Relaxed surfaces of GaMn3Pt4 (I4/mmm)

Miller indices refer to the conventional cell with roughly a = 5.7 Å, c = 7.2 Å. A slab's termination, or an adsorbate's site, needn't be the most stable one. Unless it was free, the lattice is the bulk crystal's, which may come from another functional.

A (001) slab (2 Ga, 6 Mn and 8 Pt atoms, net moment 0.4 μB), relaxed in RPBE with the first 8 atoms held:
16
Lattice="5.7396 0 0 0 5.7396 0 0 0 19.8197" pbc="T T F"
Ga 2.87 2.87 5.924
Mn 0 0 5.995
Mn 2.87 0 5.953
Mn 0 2.87 5.953
Pt 1.435 1.435 7.737
Pt 4.305 1.435 7.737
Pt 1.435 4.305 7.737
Pt 4.305 4.305 7.737
Ga 0 0 9.665
Mn 2.87 0 9.658
Mn 0 2.87 9.658
Mn 2.87 2.87 9.659
Pt 1.434 1.434 11.352
Pt 4.306 1.434 11.352
Pt 1.434 4.306 11.352
Pt 4.306 4.306 11.352

A (001) slab with H added as an adsorbate (2 Ga, 1 H, 6 Mn and 8 Pt atoms, net moment 0.2 μB), relaxed in RPBE with the first 8 atoms held:
17
Lattice="5.7396 0 0 0 5.7396 0 0 0 19.8197" pbc="T T F"
Pt 1.434 1.434 6.038
Pt 4.306 1.434 6.038
Pt 1.434 4.306 6.038
Pt 4.306 4.306 6.038
Ga 0 0 7.737
Mn 2.87 0 7.737
Mn 0 2.87 7.737
Mn 2.87 2.87 7.737
Pt 1.425 4.323 9.596
Pt 4.315 4.323 9.596
Pt 1.409 1.457 9.742
Pt 4.331 1.457 9.743
Ga 2.87 2.883 11.381
Mn 2.87 5.683 11.378
Mn 0 2.993 11.51
Mn 0 5.69 11.453
H 5.738 4.402 12.677

A (001) slab with H added as an adsorbate (2 Ga, 1 H, 6 Mn and 8 Pt atoms, net moment 0.3 μB), relaxed in RPBE with the first 8 atoms held:
17
Lattice="5.7396 0 0 0 5.7396 0 0 0 19.8197" pbc="T T F"
Ga 2.87 2.87 5.924
Mn 0 0 5.995
Mn 2.87 0 5.953
Mn 0 2.87 5.953
Pt 1.435 1.435 7.737
Pt 4.305 1.435 7.737
Pt 1.435 4.305 7.737
Pt 4.305 4.305 7.737
Mn 0 2.87 9.638
Mn 2.84 2.87 9.642
Mn 2.861 0 9.662
Ga 5.715 0 9.674
Pt 1.411 1.441 11.337
Pt 1.411 4.298 11.337
Pt 4.278 1.479 11.403
Pt 4.278 4.26 11.403
H 4.129 0 12.344

A (001) slab (2 Ga, 6 Mn and 8 Pt atoms, net moment 0.3 μB), relaxed in RPBE with the first 8 atoms held:
16
Lattice="5.7396 0 0 0 5.7396 0 0 0 19.8197" pbc="T T F"
Pt 1.434 1.434 6.038
Pt 4.306 1.434 6.038
Pt 1.434 4.306 6.038
Pt 4.306 4.306 6.038
Ga 0 0 7.737
Mn 2.87 0 7.737
Mn 0 2.87 7.737
Mn 2.87 2.87 7.737
Pt 1.438 1.44 9.669
Pt 4.302 1.44 9.669
Pt 1.438 4.302 9.659
Pt 4.302 4.303 9.659
Mn 0 2.874 11.425
Mn 0 5.734 11.375
Mn 2.87 5.73 11.424
Ga 2.87 2.869 11.461
